Relaxed structures: I-42d AgAlSe2(101) on F-43m GaSb(110)

2 cells of AgAlSe2(101) on 3 of GaSb(110), with [010] along [001]; the film is strained by +4.5% and +2.2% in the plane and −3.2% along its normal. The learned potential PET-MAD placed the film on the substrate, for up to three pairs of terminations. DFT then relaxed up to 6 Å on each side of the interface, with the rest of the substrate held and the rest of the film rigid, and the same atoms of each slab alone.

The interface (16 Ag, 16 Al, 33 Ga, 33 Sb and 32 Se atoms), relaxed in r2SCAN+rVV10:
130
Lattice="0 6.1097 0 -12.9606 0 0 0 0 56" pbc="T T F"
Sb -10.806 1.736 6.604
Sb -6.486 1.736 6.604
Sb -2.165 1.736 6.604
Ga -8.648 0.458 7.384
Ga -4.328 0.458 7.384
Ga -0.007 0.458 7.384
Ga -10.796 3.026 8.942
Ga -6.476 3.026 8.942
Ga -2.155 3.026 8.942
Sb -12.958 4.568 9.07
Sb -8.637 4.568 9.07
Sb -4.317 4.568 9.07
Ga -12.958 0.015 11.213
Ga -8.637 0.015 11.213
Ga -4.317 0.015 11.213
Sb -10.797 1.552 11.177
Sb -6.477 1.552 11.177
Sb -2.157 1.552 11.177
Ga -10.8 3.055 13.358
Ga -6.48 3.055 13.358
Ga -2.16 3.055 13.358
Sb -8.64 4.582 13.358
Sb -4.32 4.582 13.358
Sb 0 4.582 13.358
Ga -8.64 0 15.519
Ga -4.32 0 15.519
Ga 0 0 15.519
Sb -10.8 1.527 15.519
Sb -6.48 1.527 15.519
Sb -2.16 1.527 15.519
Ga -10.8 3.055 17.679
Ga -6.48 3.055 17.679
Ga -2.16 3.055 17.679
Sb -8.64 4.582 17.679
Sb -4.32 4.582 17.679
Sb 0 4.582 17.679
Ga -8.64 0 19.839
Ga -4.32 0 19.839
Ga 0 0 19.839
Sb -10.8 1.527 19.839
Sb -6.48 1.527 19.839
Sb -2.16 1.527 19.839
Ga -10.8 3.055 21.999
Ga -6.48 3.055 21.999
Ga -2.16 3.055 21.999
Sb -8.64 4.582 21.999
Sb -4.32 4.582 21.999
Sb 0 4.582 21.999
Sb -10.788 1.497 24.097
Ga -12.954 0 24.152
Sb -6.489 1.525 24.157
Sb -2.178 1.522 24.179
Ga -8.637 6.089 24.161
Ga -4.345 6.095 24.203
Ga -2.156 3.211 26.226
Ga -10.729 2.889 26.308
Ga -6.552 3.052 26.317
Sb -12.854 4.519 26.253
Sb -8.687 4.592 26.334
Sb -4.385 4.589 26.437
Ga -12.841 0.187 28.167
Sb -6.707 1.318 28.364
Sb -2.074 1.686 28.372
Ga -4.268 0.247 28.459
Sb -10.783 1.692 28.622
Ga -8.961 5.861 28.677
Se -6.457 2.987 30.404
Se -0.505 5.303 30.415
Al -8.532 4.466 30.733
Al -1.852 1.142 30.958
Se -4.016 6.056 31.19
Se -10.214 3.097 31.747
Al -5.905 1.246 32.046
Al -12.291 4.125 32.143
Se -7.639 5.799 32.57
Se -1.224 2.641 32.696
Ag -3.318 4.284 33.165
Ag -9.78 1.001 33.348
Se -5.25 2.534 33.952
Se -11.838 5.58 34.001
Ag -7.272 4.129 34.685
Ag -0.789 1.046 34.804
Se -9.419 2.733 35.4
Se -2.938 5.788 35.4
Al -4.787 1.175 35.896
Al -11.267 4.23 35.896
Se -0.304 2.992 36.507
Se -6.784 6.047 36.507
Al -8.783 1.175 37.119
Al -2.303 4.23 37.119
Se -4.157 2.74 37.612
Se -10.638 5.795 37.612
Ag -12.781 1.115 38.358
Ag -6.301 4.17 38.358
Se -8.296 2.516 39.045
Se -1.816 5.571 39.045
Ag -3.81 1.12 39.721
Ag -10.29 4.175 39.721
Se -12.425 2.733 40.472
Se -5.944 5.788 40.472
Al -7.793 1.175 40.968
Al -1.313 4.23 40.968
Se -3.31 2.992 41.579
Se -9.79 6.047 41.579
Al -11.789 1.175 42.191
Al -5.309 4.23 42.191
Se -7.163 2.74 42.684
Se -0.683 5.795 42.684
Ag -2.827 1.115 43.43
Ag -9.307 4.17 43.43
Se -11.302 2.516 44.117
Se -4.822 5.571 44.117
Ag -6.816 1.12 44.793
Ag -0.335 4.175 44.793
Se -2.417 2.726 45.525
Se -8.897 5.781 45.525
Al -10.711 1.19 46.028
Al -4.23 4.245 46.028
Se -6.234 3.011 46.623
Se -12.715 6.066 46.623
Al -1.704 1.262 47.34
Al -8.184 4.317 47.34
Se -10.163 2.874 47.688
Se -3.683 5.928 47.688
Ag -6.224 0.809 48.009
Ag -12.704 3.864 48.009
Ag -9.01 1.011 48.847
Ag -2.529 4.065 48.847
Se -1.087 2.156 49.421
Se -7.567 5.211 49.421

The strained slab of I-42d AgAlSe2(101) alone (16 Ag, 16 Al and 32 Se atoms), relaxed in r2SCAN+rVV10:
64
Lattice="0 6.1097 0 -12.9606 0 0 0 0 33.6" pbc="T T F"
Se -6.614 2.747 7.295
Se -0.133 5.804 7.295
Se -10.469 2.971 8.131
Se -3.99 6.019 8.122
Al -1.822 0.79 8.427
Al -8.299 3.847 8.431
Al -5.865 1.209 8.915
Al -12.351 4.265 8.912
Se -1.357 2.841 9.492
Se -7.833 5.899 9.495
Ag -10.007 1.264 10.111
Ag -3.53 4.318 10.111
Se -5.333 2.504 10.881
Se -11.811 5.556 10.878
Ag -0.83 1.139 11.476
Ag -7.312 4.195 11.476
Se -9.399 2.727 12.284
Se -2.918 5.782 12.284
Al -4.767 1.169 12.779
Al -11.247 4.223 12.779
Se -0.284 2.986 13.391
Se -6.764 6.041 13.391
Al -8.763 1.169 14.003
Al -2.283 4.224 14.003
Se -4.137 2.734 14.495
Se -10.617 5.788 14.495
Ag -12.761 1.109 15.242
Ag -6.281 4.163 15.242
Se -8.276 2.509 15.928
Se -1.796 5.564 15.928
Ag -3.789 1.114 16.604
Ag -10.27 4.169 16.604
Se -12.405 2.727 17.355
Se -5.924 5.782 17.355
Al -7.773 1.169 17.851
Al -1.293 4.223 17.851
Se -3.29 2.986 18.463
Se -9.77 6.041 18.463
Al -11.769 1.169 19.075
Al -5.289 4.224 19.075
Se -7.143 2.734 19.567
Se -0.663 5.788 19.567
Ag -2.807 1.109 20.314
Ag -9.287 4.163 20.314
Se -11.282 2.509 21
Se -4.802 5.564 21
Ag -6.795 1.114 21.676
Ag -0.315 4.169 21.676
Se -2.397 2.72 22.409
Se -8.877 5.774 22.409
Al -10.691 1.184 22.912
Al -4.21 4.239 22.912
Se -6.214 3.004 23.506
Se -12.694 6.059 23.506
Al -1.684 1.256 24.224
Al -8.164 4.311 24.224
Se -10.143 2.867 24.572
Se -3.663 5.922 24.572
Ag -6.204 0.803 24.892
Ag -12.684 3.857 24.892
Ag -8.99 1.004 25.73
Ag -2.509 4.059 25.73
Se -1.067 2.149 26.305
Se -7.547 5.204 26.305

The interface (16 Ag, 16 Al, 33 Ga, 33 Sb and 32 Se atoms), relaxed in r2SCAN+rVV10:
130
Lattice="0 6.1097 0 -12.9606 0 0 0 0 56" pbc="T T F"
Sb -10.806 1.736 6.644
Sb -6.486 1.736 6.644
Sb -2.165 1.736 6.644
Ga -8.648 0.458 7.424
Ga -4.328 0.458 7.424
Ga -0.007 0.458 7.424
Ga -10.796 3.026 8.982
Ga -6.476 3.026 8.982
Ga -2.155 3.026 8.982
Sb -12.958 4.568 9.11
Sb -8.637 4.568 9.11
Sb -4.317 4.568 9.11
Sb -10.797 1.552 11.217
Sb -6.477 1.552 11.217
Sb -2.157 1.552 11.217
Ga -12.958 0.015 11.253
Ga -8.637 0.015 11.253
Ga -4.317 0.015 11.253
Ga -10.8 3.055 13.398
Ga -6.48 3.055 13.398
Ga -2.16 3.055 13.398
Sb -8.64 4.582 13.398
Sb -4.32 4.582 13.398
Sb 0 4.582 13.398
Ga -8.64 0 15.559
Ga -4.32 0 15.559
Ga 0 0 15.559
Sb -10.8 1.527 15.559
Sb -6.48 1.527 15.559
Sb -2.16 1.527 15.559
Ga -10.8 3.055 17.719
Ga -6.48 3.055 17.719
Ga -2.16 3.055 17.719
Sb -8.64 4.582 17.719
Sb -4.32 4.582 17.719
Sb 0 4.582 17.719
Ga -8.64 0 19.879
Ga -4.32 0 19.879
Ga 0 0 19.879
Sb -10.8 1.527 19.879
Sb -6.48 1.527 19.879
Sb -2.16 1.527 19.879
Ga -10.8 3.055 22.039
Ga -6.48 3.055 22.039
Ga -2.16 3.055 22.039
Sb -8.64 4.582 22.039
Sb -4.32 4.582 22.039
Sb 0 4.582 22.039
Ga -12.891 0.065 24.133
Sb -2.146 1.511 24.131
Ga -8.613 0.026 24.198
Ga -4.328 0.015 24.214
Sb -6.455 1.587 24.239
Sb -10.751 1.587 24.259
Ga -2.072 3.144 26.159
Sb -12.885 4.688 26.28
Ga -6.368 3.135 26.418
Sb -8.611 4.577 26.375
Sb -4.205 4.694 26.438
Ga -10.805 3.048 26.515
Ga -8.498 0.35 28.184
Sb -1.955 1.96 28.435
Ga -4.032 0.361 28.482
Sb -6.293 1.658 28.611
Ga -0.511 5.879 28.556
Sb -10.713 1.63 28.898
Se -9.595 3.7 30.158
Ag -1.232 4.037 30.154
Ag -12.065 5.82 30.596
Se -3.54 5.532 30.757
Ag -7.157 2.772 30.868
Se -7.917 5.958 32.018
Ag -5.626 4.787 32.063
Se -1.066 2.403 32.205
Al -3.036 1.041 32.455
Al -9.6 4.246 32.514
Se -5.116 2.339 33.014
Se -11.606 5.449 33.131
Al -0.645 4.168 33.749
Al -7.112 1.207 33.81
Se -8.93 2.741 34.266
Se -2.45 5.693 34.309
Ag -4.576 4.194 34.887
Ag -11.024 1.223 34.961
Se -12.944 2.923 35.683
Se -6.463 5.978 35.683
Ag -1.977 1.264 36.359
Ag -8.457 4.319 36.359
Se -4.111 2.706 37.11
Se -10.592 5.761 37.11
Al -5.96 1.209 37.605
Al -12.441 4.264 37.605
Se -7.958 2.447 38.217
Se -1.477 5.502 38.217
Al -9.956 1.209 38.829
Al -3.476 4.264 38.829
Se -11.811 2.699 39.322
Se -5.33 5.754 39.322
Ag -0.994 1.269 40.068
Ag -7.474 4.324 40.068
Se -2.989 2.923 40.755
Se -9.469 5.978 40.755
Ag -4.983 1.264 41.431
Ag -11.463 4.319 41.431
Se -7.117 2.706 42.182
Se -0.637 5.761 42.182
Al -8.966 1.209 42.677
Al -2.486 4.264 42.677
Se -10.963 2.447 43.289
Se -4.483 5.502 43.289
Al -0.002 1.209 43.901
Al -6.482 4.264 43.901
Se -1.856 2.699 44.394
Se -8.336 5.754 44.394
Ag -3.936 1.227 45.215
Ag -10.417 4.282 45.215
Se -5.915 2.929 45.8
Se -12.395 5.984 45.8
Ag -7.718 1.116 46.559
Ag -1.238 4.171 46.559
Se -9.897 2.579 47.198
Se -3.417 5.634 47.198
Al -11.87 1.163 47.771
Al -5.389 4.218 47.771
Al -2.96 1.579 48.252
Al -9.44 4.634 48.252
Se -0.79 2.462 48.548
Se -7.27 5.517 48.548
Se -4.654 2.667 49.383
Se -11.135 5.722 49.383

The strained slab of I-42d AgAlSe2(101) alone (16 Ag, 16 Al and 32 Se atoms), relaxed in r2SCAN+rVV10:
64
Lattice="0 6.1097 0 -12.9606 0 0 0 0 33.6" pbc="T T F"
Se -3.607 0.439 7.301
Se -10.087 3.494 7.301
Ag -8.679 1.554 7.846
Ag -2.199 4.608 7.846
Ag -11.453 1.789 8.7
Ag -4.973 4.844 8.7
Se -1.026 2.783 9.04
Se -7.507 5.838 9.04
Al -2.99 1.329 9.379
Al -9.47 4.384 9.379
Se -4.957 2.632 10.056
Se -11.438 5.686 10.056
Al -6.956 1.413 10.697
Al -0.475 4.467 10.697
Se -8.77 2.932 11.206
Se -2.289 5.987 11.206
Ag -10.882 1.445 11.865
Ag -4.402 4.5 11.865
Se -6.315 0.111 12.605
Se -12.796 3.166 12.605
Ag -1.829 1.507 13.281
Ag -8.309 4.562 13.281
Se -3.963 2.949 14.033
Se -10.444 6.003 14.033
Al -5.812 1.452 14.528
Al -12.293 4.507 14.528
Se -7.81 2.69 15.14
Se -1.329 5.745 15.14
Al -9.808 1.452 15.752
Al -3.328 4.507 15.752
Se -11.663 2.942 16.244
Se -5.182 5.997 16.244
Ag -0.846 1.512 16.991
Ag -7.326 4.567 16.991
Se -9.322 0.111 17.677
Se -2.841 3.166 17.677
Ag -4.835 1.507 18.353
Ag -11.315 4.562 18.353
Se -6.97 2.949 19.105
Se -0.489 6.003 19.105
Al -8.818 1.452 19.6
Al -2.338 4.507 19.6
Se -10.816 2.69 20.212
Se -4.335 5.745 20.212
Al -12.814 1.452 20.824
Al -6.334 4.507 20.824
Se -1.708 2.942 21.316
Se -8.188 5.997 21.316
Ag -3.788 1.47 22.138
Ag -10.269 4.524 22.138
Se -12.247 0.117 22.722
Se -5.767 3.172 22.722
Ag -7.571 1.359 23.482
Ag -1.09 4.414 23.482
Se -9.75 2.822 24.121
Se -3.269 5.877 24.121
Al -11.722 1.406 24.694
Al -5.241 4.461 24.694
Al -2.812 1.822 25.175
Al -9.292 4.877 25.175
Se -0.642 2.705 25.471
Se -7.122 5.76 25.471
Se -4.506 2.91 26.306
Se -10.987 5.965 26.306
